Relaxed crystal structures

OsAl12 (Im-3), relaxed in r2SCAN:
{"group": "Im-3", "cell": {"a": 7.465}, "sites": [["Os", "2a", 0, 0, 0], ["Al", "24g", 0, 0.1901, 0.3073]]}

PtAl12 (Cmmm), relaxed in r2SCAN:
{"group": "Cmmm", "cell": {"a": 3.992, "b": 26.696, "c": 3.989}, "sites": [["Pt", "2a", 0, 0, 0], ["Al", "4i", 0, 0.4411, 0], ["Al", "4i", 0, 0.1381, 0], ["Al", "4i", 0, 0.2881, 0], ["Al", "4j", 0, 0.0589, 0.5], ["Al", "4j", 0, 0.3663, 0.5], ["Al", "4j", 0, 0.2124, 0.5]]}

PdAl12 (Cmmm), relaxed in r2SCAN:
{"group": "Cmmm", "cell": {"a": 4.022, "b": 26.589, "c": 3.966}, "sites": [["Pd", "2a", 0, 0, 0], ["Al", "4i", 0, 0.4409, 0], ["Al", "4i", 0, 0.1378, 0], ["Al", "4i", 0, 0.288, 0], ["Al", "4j", 0, 0.0602, 0.5], ["Al", "4j", 0, 0.3656, 0.5], ["Al", "4j", 0, 0.2125, 0.5]]}

Al12As (R-3m), relaxed in r2SCAN:
{"group": "R-3m", "cell": {"a": 2.838, "c": 90.46}, "sites": [["As", "3a", 0, 0, 0], ["Al", "6c", 0, 0, 0.0779], ["Al", "6c", 0, 0, 0.154], ["Al", "6c", 0, 0, 0.2301], ["Al", "6c", 0, 0, 0.3064], ["Al", "6c", 0, 0, 0.3857], ["Al", "6c", 0, 0, 0.4619]]}

CoAl12 (I4/mmm), relaxed in r2SCAN:
{"group": "I4/mmm", "cell": {"a": 2.803, "c": 50.4}, "sites": [["Co", "2a", 0, 0, 0], ["Al", "4e", 0, 0, 0.0697], ["Al", "4e", 0, 0, 0.1504], ["Al", "4e", 0, 0, 0.23], ["Al", "4e", 0, 0, 0.3098], ["Al", "4e", 0, 0, 0.3897], ["Al", "4e", 0, 0, 0.4714]]}

NiAl12 (I4/mmm), relaxed in r2SCAN:
{"group": "I4/mmm", "cell": {"a": 2.806, "c": 50.48}, "sites": [["Ni", "2a", 0, 0, 0], ["Al", "4e", 0, 0, 0.0704], ["Al", "4e", 0, 0, 0.1505], ["Al", "4e", 0, 0, 0.2301], ["Al", "4e", 0, 0, 0.3098], ["Al", "4e", 0, 0, 0.3892], ["Al", "4e", 0, 0, 0.4703]]}
